Relaxed structures: V4W3

In V4W3, every W atom was replaced by Mo or Re. Each began in the structure of V4W3, and the atoms and the lattice relaxed within its symmetry.

V4Mo3 (I4/mmm), relaxed in PBEsol (VASP):
{"group": "I4/mmm", "cell": {"a": 3.032, "c": 21.16}, "sites": [["Mo", "2a", 0, 0, 0], ["Mo", "4e", 0, 0, 0.2875], ["V", "4e", 0, 0, 0.1411], ["V", "4e", 0, 0, 0.429]]}

V4Re3 (I4/mmm), relaxed in PBEsol (VASP):
{"group": "I4/mmm", "cell": {"a": 2.995, "c": 21.074}, "sites": [["Re", "2a", 0, 0, 0], ["Re", "4e", 0, 0, 0.2889], ["V", "4e", 0, 0, 0.1409], ["V", "4e", 0, 0, 0.4288]]}
